Relaxed structures: R3c BiAlO3(11-20) on Cmc21 Ge2ON2(110)

2 cells of BiAlO3(11-20) on 3 of Ge2ON2(110), with [1-10-1] along [1-10]; the film is strained by +1.8% and +0.6% in the plane and −0.4% along its normal. The learned potential PET-MAD placed the film on the substrate, for up to three pairs of terminations. DFT then relaxed up to 6 Å on each side of the interface, with the rest of the substrate held and the rest of the film rigid, and the same atoms of each slab alone.

The interface (28 Al, 28 Bi, 48 Ge, 48 N and 108 O atoms), relaxed in r2SCAN+rVV10:
260
Lattice="0 5.4668 0 -15.3273 0 0 0 0 51.2" pbc="T T F"
N -14.592 2.428 6.75
N -9.483 2.428 6.75
N -4.374 2.428 6.75
Ge -12.966 2.766 7.177
Ge -7.857 2.766 7.177
Ge -2.748 2.766 7.177
O -12.248 4.341 7.187
O -7.139 4.341 7.187
O -2.03 4.341 7.187
N -11.974 1.556 8.024
N -6.865 1.556 8.024
N -1.756 1.556 8.024
Ge -15.279 1.735 8.255
Ge -10.17 1.735 8.255
Ge -5.061 1.735 8.255
Ge -12.754 5.447 8.501
Ge -7.645 5.447 8.501
Ge -2.536 5.447 8.501
N -14.547 0.107 8.758
N -9.438 0.107 8.758
N -4.329 0.107 8.758
O -14.951 2.779 9.672
O -9.842 2.779 9.672
O -4.733 2.779 9.672
Ge -15.309 4.463 10.008
Ge -10.199 4.463 10.008
Ge -5.09 4.463 10.008
N -11.994 4.806 10.028
N -6.885 4.806 10.028
N -1.776 4.806 10.028
N -14.55 4.809 11.638
N -9.441 4.809 11.638
N -4.332 4.809 11.638
Ge -12.757 5.132 11.664
Ge -7.648 5.132 11.664
Ge -2.538 5.132 11.664
O -12.311 1.32 12.069
O -7.202 1.32 12.069
O -2.093 1.32 12.069
N -11.995 4.025 12.908
N -6.886 4.025 12.908
N -1.777 4.025 12.908
Ge -15.311 4.192 13.185
Ge -10.202 4.192 13.185
Ge -5.093 4.192 13.185
Ge -12.757 2.423 13.368
Ge -7.648 2.423 13.368
Ge -2.538 2.423 13.368
N -14.55 2.591 13.645
N -9.441 2.591 13.645
N -4.332 2.591 13.645
O -14.866 5.295 14.483
O -9.757 5.295 14.483
O -4.647 5.295 14.483
Ge -15.311 1.484 14.889
Ge -10.202 1.484 14.889
Ge -5.093 1.484 14.889
N -11.995 1.806 14.915
N -6.886 1.806 14.915
N -1.777 1.806 14.915
N -14.55 1.789 16.527
N -9.441 1.789 16.527
N -4.332 1.789 16.527
Ge -12.757 2.111 16.553
Ge -7.648 2.111 16.553
Ge -2.538 2.111 16.553
O -12.311 3.766 16.958
O -7.202 3.766 16.958
O -2.093 3.766 16.958
N -11.995 1.004 17.797
N -6.886 1.004 17.797
N -1.777 1.004 17.797
Ge -15.311 1.171 18.074
Ge -10.202 1.171 18.074
Ge -5.093 1.171 18.074
Ge -12.757 4.87 18.257
Ge -7.648 4.87 18.257
Ge -2.538 4.87 18.257
N -14.55 5.037 18.534
N -9.441 5.037 18.534
N -4.332 5.037 18.534
O -14.866 2.275 19.372
O -9.757 2.275 19.372
O -4.647 2.275 19.372
Ge -15.311 3.93 19.778
Ge -10.202 3.93 19.778
Ge -5.093 3.93 19.778
N -11.992 4.193 19.791
N -1.78 4.189 19.764
N -6.889 4.341 19.864
O -2.321 0.916 21.342
N -14.518 4.232 21.375
N -9.455 4.197 21.447
N -4.351 4.32 21.416
Ge -12.72 4.461 21.438
Ge -2.548 4.642 21.36
Ge -7.658 4.59 21.541
O -12.263 0.657 21.79
O -7.217 0.695 22.233
N -1.793 3.471 22.567
Ge -2.61 1.83 22.845
N -11.997 3.345 22.764
N -6.891 3.465 22.756
Ge -0.007 3.461 22.789
Ge -10.173 3.533 22.995
Ge -5.103 3.729 22.963
Ge -12.786 1.688 23.123
N -14.591 1.865 23.199
N -4.38 2.086 23.229
Ge -7.519 1.91 23.503
N -9.361 2.032 23.666
N -2.016 0.793 24.15
O -14.859 4.571 24.092
Ge -0.3 0.749 24.239
O -9.664 4.668 24.257
O -4.843 4.816 24.426
Ge -10.266 0.799 24.613
N -12.08 0.889 24.625
Ge -4.854 1.149 24.713
N -6.589 1.751 25.144
O -14.871 0.933 25.807
Bi -13.114 4.735 25.799
O -3.807 1.777 25.972
O -11.394 3.325 26.228
O -7.519 4.815 26.161
O -10.039 0.854 26.412
Bi -5.798 3.642 26.582
Al -7.045 0.808 27.07
Al -11.525 1.753 27.066
Bi -9.536 4.136 27.251
O -5.354 0.427 27.399
O -13 0.855 27.368
O -1.618 0.835 27.494
Al -3.569 0.904 27.488
Al -15.003 1.014 27.527
Bi -1.507 4.055 27.506
O -7.119 2.386 28.045
O -3.388 4.703 28.295
O -15.015 4.949 28.464
O -14.809 2.345 28.612
O -10.857 5.114 28.625
O -11.131 2.337 28.696
O -7.546 5.349 28.744
O -3.591 2.067 28.844
O -1.541 3.533 29.649
Bi -5.798 1.214 29.789
O -9.186 3.515 29.812
Bi -9.515 1.21 29.908
Bi -13.131 1.408 29.941
Al -14.93 3.746 29.878
Al -3.636 3.695 29.852
Al -11.127 3.816 29.885
Al -7.402 3.857 29.898
Bi -1.757 1.293 30.021
O -5.498 3.652 29.973
O -13.02 3.635 30.096
O -7.377 2.155 31.031
O -15.018 2.213 31.137
O -3.281 5.099 31.118
O -10.925 5.097 31.225
O -11.033 2.328 31.266
O -3.25 2.424 31.34
O -15.054 4.926 31.331
O -7.397 4.905 31.422
O -13.062 0.85 32.363
O -5.399 0.85 32.363
Al -15.026 1.014 32.562
Al -11.195 1.014 32.562
Al -7.362 1.014 32.562
Al -3.532 1.014 32.562
Bi -13.283 4.032 32.572
Bi -9.451 4.032 32.552
Bi -5.619 4.032 32.572
Bi -1.787 4.032 32.552
O -9.23 0.85 32.758
O -1.566 0.85 32.758
O -11.232 4.895 33.749
O -3.568 4.895 33.749
O -14.771 2.375 33.83
O -7.107 2.375 33.83
O -11.229 2.161 34.042
O -3.565 2.161 34.042
O -14.771 5.109 33.958
O -7.107 5.109 33.958
O -9.23 3.583 35.027
O -1.567 3.583 35.027
Bi -13.283 1.299 35.217
Bi -9.451 1.299 35.237
Bi -5.619 1.299 35.217
Bi -1.787 1.299 35.237
Al -15.027 3.748 35.226
Al -11.194 3.748 35.226
Al -7.364 3.748 35.226
Al -3.53 3.748 35.226
O -13.062 3.584 35.423
O -5.398 3.584 35.423
O -15.063 2.162 36.413
O -7.4 2.162 36.413
O -10.939 5.108 36.495
O -3.275 5.108 36.495
O -10.939 2.375 36.622
O -3.276 2.375 36.622
O -15.06 4.894 36.706
O -7.397 4.894 36.706
O -13.062 0.85 37.692
O -5.399 0.85 37.692
Al -15.026 1.014 37.891
Al -11.195 1.014 37.89
Al -7.362 1.014 37.891
Al -3.532 1.014 37.89
Bi -13.283 4.032 37.901
Bi -9.451 4.032 37.881
Bi -5.619 4.032 37.901
Bi -1.787 4.032 37.881
O -9.23 0.85 38.087
O -1.566 0.85 38.087
O -11.232 4.895 39.077
O -3.568 4.895 39.077
O -14.733 2.381 39.179
O -7.07 2.381 39.179
O -14.705 5.091 39.299
O -7.042 5.091 39.299
O -11.291 2.153 39.408
O -3.627 2.153 39.408
O -9.198 3.549 40.23
O -1.535 3.549 40.23
Bi -13.219 1.3 40.481
Bi -9.394 1.288 40.504
Bi -5.555 1.3 40.481
Bi -1.73 1.288 40.504
Al -15.031 3.717 40.59
Al -7.368 3.717 40.59
Al -11.117 3.834 40.652
Al -3.453 3.834 40.652
O -13.039 3.537 40.922
O -5.376 3.537 40.922
O -10.969 5.29 41.746
O -3.305 5.29 41.746
O -15.126 2.081 41.782
O -7.462 2.081 41.782
O -10.692 2.551 41.955
O -3.028 2.551 41.955
O -15.203 4.758 42.107
O -7.539 4.758 42.107
Al -11.147 1.15 42.905
Al -3.483 1.15 42.905
O -12.87 1.218 43.083
O -5.206 1.218 43.083
Al -14.653 1.577 43.432
Al -6.989 1.577 43.432
Bi -13.427 4.363 43.424
Bi -5.763 4.363 43.424
Bi -8.936 4.415 43.837
Bi -1.272 4.415 43.837
O -10.06 0.688 44.216
O -2.396 0.688 44.216
O -14.886 0.107 44.448
O -7.222 0.107 44.448
O -14.721 2.935 44.429
O -7.057 2.935 44.429

The strained slab of R3c BiAlO3(11-20) alone (28 Al, 28 Bi and 84 O atoms), relaxed in r2SCAN+rVV10:
140
Lattice="0 5.4668 0 -15.3273 0 0 0 0 33.6" pbc="T T F"
Bi -13.251 5.324 7.192
O -11.209 0.991 7.791
O -15.202 5.082 8.001
O -12.157 3.79 8.063
O -3.525 2.881 8.286
Bi -9.979 4.979 8.645
O -13.546 1.36 8.731
O -5.321 0.853 8.758
Al -11.992 2.222 8.825
O -8.611 1.116 8.916
Bi -5.229 3.955 9.049
O -1.809 0.858 9.211
Al -3.577 1.35 9.251
Bi -1.461 4.017 9.319
Al -15.2 0.943 9.362
Al -6.982 1.049 9.49
O -3.765 4.856 10.317
O -15.193 2.432 10.421
O -11.296 2.485 10.435
O -6.747 2.537 10.421
O -10.976 5.268 10.464
O -15.159 5.183 10.646
O -6.981 5.206 10.674
O -3.644 2.184 10.829
Bi -9.487 1.384 11.651
O -9.188 3.557 11.655
O -1.656 3.661 11.714
Al -11.125 3.913 11.665
Al -15.017 3.823 11.816
Al -7.312 3.793 11.819
Bi -1.688 1.387 11.935
Al -3.562 3.794 11.906
Bi -5.521 1.3 12.032
Bi -13.096 1.459 11.954
O -13.097 3.645 11.984
O -5.38 3.633 12.246
O -7.396 2.117 12.993
O -15.039 2.197 13.038
O -11.094 2.203 13.041
O -10.96 5.026 13.146
O -3.281 5.18 13.128
O -3.252 2.436 13.335
O -15.041 4.913 13.356
O -7.429 4.864 13.384
O -13.061 0.87 14.322
O -5.397 0.87 14.322
Al -15.025 1.034 14.521
Al -11.194 1.034 14.52
Al -7.361 1.034 14.521
Al -3.53 1.034 14.52
Bi -13.281 4.052 14.531
Bi -9.45 4.052 14.511
Bi -5.618 4.052 14.531
Bi -1.786 4.052 14.511
O -9.229 0.87 14.717
O -1.565 0.87 14.717
O -11.23 4.915 15.707
O -3.567 4.915 15.707
O -14.769 2.394 15.789
O -7.106 2.394 15.789
O -14.77 5.128 15.916
O -7.106 5.128 15.916
O -11.227 2.18 16.001
O -3.563 2.18 16.001
O -9.229 3.603 16.986
O -1.565 3.603 16.986
Bi -13.281 1.318 17.175
Bi -9.45 1.318 17.196
Bi -5.618 1.318 17.175
Bi -1.786 1.318 17.196
Al -15.026 3.768 17.185
Al -11.193 3.767 17.185
Al -7.362 3.768 17.185
Al -3.529 3.767 17.185
O -13.06 3.603 17.381
O -5.397 3.603 17.381
O -15.062 2.182 18.372
O -7.398 2.182 18.372
O -10.937 5.128 18.453
O -3.274 5.128 18.453
O -10.938 2.395 18.581
O -3.274 2.395 18.581
O -15.059 4.914 18.665
O -7.395 4.914 18.665
O -13.061 0.87 19.65
O -5.397 0.87 19.65
Al -15.025 1.034 19.85
Al -11.194 1.034 19.849
Al -7.361 1.034 19.85
Al -3.53 1.034 19.849
Bi -9.45 4.052 19.84
Bi -1.786 4.052 19.84
Bi -13.281 4.052 19.86
Bi -5.618 4.052 19.86
O -9.229 0.87 20.046
O -1.565 0.87 20.046
O -11.23 4.915 21.036
O -3.567 4.915 21.036
O -14.732 2.401 21.138
O -7.069 2.401 21.138
O -14.704 5.111 21.257
O -7.04 5.111 21.257
O -11.289 2.172 21.366
O -3.626 2.172 21.366
O -9.197 3.569 22.189
O -1.533 3.569 22.189
Bi -13.217 1.32 22.44
Bi -5.554 1.32 22.44
Bi -9.393 1.308 22.463
Bi -1.729 1.308 22.463
Al -15.03 3.737 22.549
Al -7.366 3.737 22.549
Al -11.115 3.854 22.611
Al -3.452 3.854 22.611
O -13.038 3.557 22.881
O -5.374 3.557 22.881
O -15.124 2.101 23.741
O -7.461 2.101 23.741
O -10.968 5.31 23.705
O -3.304 5.31 23.705
O -10.691 2.57 23.913
O -3.027 2.57 23.913
O -15.201 4.778 24.066
O -7.537 4.778 24.066
Al -11.145 1.169 24.863
Al -3.482 1.169 24.863
O -12.869 1.237 25.041
O -5.205 1.237 25.041
Al -14.652 1.596 25.391
Al -6.988 1.596 25.391
Bi -13.425 4.383 25.383
Bi -5.762 4.383 25.383
Bi -8.935 4.435 25.796
Bi -1.271 4.435 25.796
O -10.058 0.708 26.175
O -2.394 0.708 26.175
O -14.884 0.127 26.407
O -7.221 0.127 26.407
O -14.719 2.955 26.388
O -7.056 2.955 26.388
